Relaxed structures from a DFT study of interstitial F next to interstitial F in SiC (P63mc); 4H polytype

They can include metastable forms, forms that only their symmetry keeps from distorting, and reference structures, such as a clean host or a free molecule. Many lattices were held, and may come from another functional. Learned potentials proposed many of the starting structures, and made any amorphous part.

A supercell with the defect (80 C, 2 F and 80 Si atoms, charge -1, net moment 1 μB), relaxed in HSE06:
162
Lattice="-6.1558 10.6622 0 7.6948 -2.6655 -10.0772 -12.3116 -5.3311 0" pbc="T T T"
Si -7.687 -2.665 -10.068
Si -1.541 -2.687 -10.07
Si 1.544 -2.676 -10.064
Si -9.225 0.007 -10.069
Si -3.081 -0.011 -10.066
Si -0.001 -0.015 -10.059
Si 3.078 -0.004 -10.067
Si -4.623 2.663 -10.074
Si -1.544 2.665 -10.06
Si 1.546 2.666 -10.061
Si -3.078 5.338 -10.069
Si 0.005 5.334 -10.067
C -3.195 -5.267 -8.42
C -7.636 2.619 -8.334
C -6.081 5.301 -8.329
C -6.168 -5.327 -8.199
C -7.694 -2.667 -8.183
C -4.627 -2.66 -8.195
C -1.537 -2.676 -8.185
C 1.544 -2.675 -8.179
C 4.622 -2.664 -8.189
C -9.229 0.01 -8.183
C -6.156 -0.002 -8.19
C -3.08 -0.011 -8.179
C -0.001 -0.007 -8.174
C 3.075 -0.004 -8.181
C -10.766 2.665 -8.199
C -4.605 2.653 -8.184
C -1.538 2.663 -8.174
C 1.54 2.666 -8.176
C -3.068 5.335 -8.18
C 0.005 5.334 -8.18
Si -7.767 4.483 -7.921
Si -4.606 -6.203 -7.586
Si -6.156 -3.556 -7.56
Si -3.09 -3.577 -7.579
Si 0 -3.604 -7.557
Si -7.698 -0.886 -7.561
Si -4.626 -0.896 -7.558
Si -1.541 -0.907 -7.557
Si 1.537 -0.901 -7.555
Si 4.619 -0.886 -7.562
Si -9.194 1.804 -7.56
Si -6.158 1.784 -7.583
Si -3.078 1.766 -7.556
Si 0 1.771 -7.555
Si 3.078 1.775 -7.559
Si -4.619 4.434 -7.58
Si -1.536 4.445 -7.555
Si 1.547 4.448 -7.557
Si -3.073 7.11 -7.552
Si 0.013 7.115 -7.565
F -8.796 3.793 -6.753
F -7.684 5.72 -6.751
C -7.698 -6.218 -5.667
C -9.238 -3.554 -5.668
C -6.165 -3.553 -5.664
C -10.778 -0.897 -5.665
C -7.699 -0.893 -5.665
C -4.629 -0.887 -5.66
C -1.548 -0.898 -5.663
C 1.539 -0.884 -5.662
C -12.303 1.782 -5.672
C -6.174 1.783 -5.668
C -3.091 1.773 -5.663
C -0.01 1.77 -5.665
C -1.541 4.443 -5.663
C -4.624 4.451 -5.663
C -3.066 7.113 -5.657
C -3.118 -3.552 -5.64
C -9.226 1.733 -5.632
C -10.794 4.469 -5.644
C -6.112 7.12 -5.629
Si -7.696 -2.665 -5.052
Si 3.077 0.001 -5.054
Si -1.551 2.662 -5.052
Si 1.531 2.66 -5.054
Si 0.003 5.34 -5.054
Si -6.162 -5.325 -5.035
Si -4.63 -2.663 -5.031
Si -1.541 -2.68 -5.04
Si -9.238 -0.018 -5.031
Si -6.165 0.006 -5.047
Si -3.086 -0.005 -5.042
Si -0.009 -0.009 -5.05
Si -13.837 2.669 -5.047
Si -10.761 2.672 -5.043
Si -4.632 2.671 -5.044
C -7.648 4.415 -4.974
Si -3.077 5.336 -5.041
Si -4.6 8.008 -5.028
Si -7.697 2.602 -4.913
Si -9.26 5.345 -4.906
Si -6.101 5.362 -4.912
C -9.234 -5.335 -3.172
C -10.784 -2.67 -3.171
C -7.692 -2.665 -3.167
C -12.309 0.01 -3.172
C -6.159 0.002 -3.154
C -3.083 -0.004 -3.15
C -0.01 -0.01 -3.165
C -13.839 2.665 -3.16
C -1.555 2.66 -3.171
C -4.621 -2.667 -3.141
C -9.234 -0.012 -3.145
C -10.766 2.665 -3.143
C -4.626 2.667 -3.147
C -12.313 5.331 -3.147
C -3.073 5.334 -3.146
C -7.695 7.988 -3.141
C -4.607 7.998 -3.142
C -7.694 2.61 -3.033
C -9.271 5.35 -3.032
C -6.107 5.353 -3.032
Si -10.781 -4.453 -2.555
Si -7.692 -4.446 -2.55
Si -12.335 -1.767 -2.569
Si -9.235 -1.782 -2.545
Si -6.147 -1.769 -2.538
Si -3.078 -1.782 -2.517
Si -13.843 0.891 -2.527
Si -10.768 0.885 -2.522
Si -7.696 0.85 -2.468
Si -4.62 0.888 -2.519
Si -1.542 0.886 -2.529
Si -15.381 3.548 -2.541
Si -9.236 3.547 -2.474
Si -6.153 3.55 -2.476
Si -12.306 3.555 -2.52
Si -3.084 3.556 -2.523
Si -10.797 6.234 -2.472
Si -7.691 6.222 -2.475
Si -4.585 6.237 -2.467
Si -6.153 8.88 -2.52
C -10.774 -4.452 -0.677
C -12.357 -1.753 -0.705
C -9.23 -1.783 -0.668
C -6.132 -1.763 -0.66
C -15.383 3.531 -0.664
C -13.838 6.211 -0.677
C -13.848 0.892 -0.63
C -10.77 0.881 -0.624
C -7.693 0.864 -0.586
C -4.616 0.889 -0.621
C -1.537 0.89 -0.632
C -9.236 3.547 -0.587
C -6.154 3.549 -0.588
C -12.306 3.551 -0.621
C -3.087 3.556 -0.626
C -10.784 6.228 -0.587
C -7.692 6.222 -0.587
C -4.599 6.228 -0.585
C -9.228 8.884 -0.619
C -6.151 8.882 -0.624
Si -7.661 -2.67 -0.087
Si -10.826 -2.642 -0.14
Si -15.373 5.304 -0.091
Si -12.317 -0.003 -0.012
Si -3.075 0 -0.002
Si 0.007 0.001 -0.01
Si -13.851 2.664 -0.006
Si -1.545 2.67 -0.016
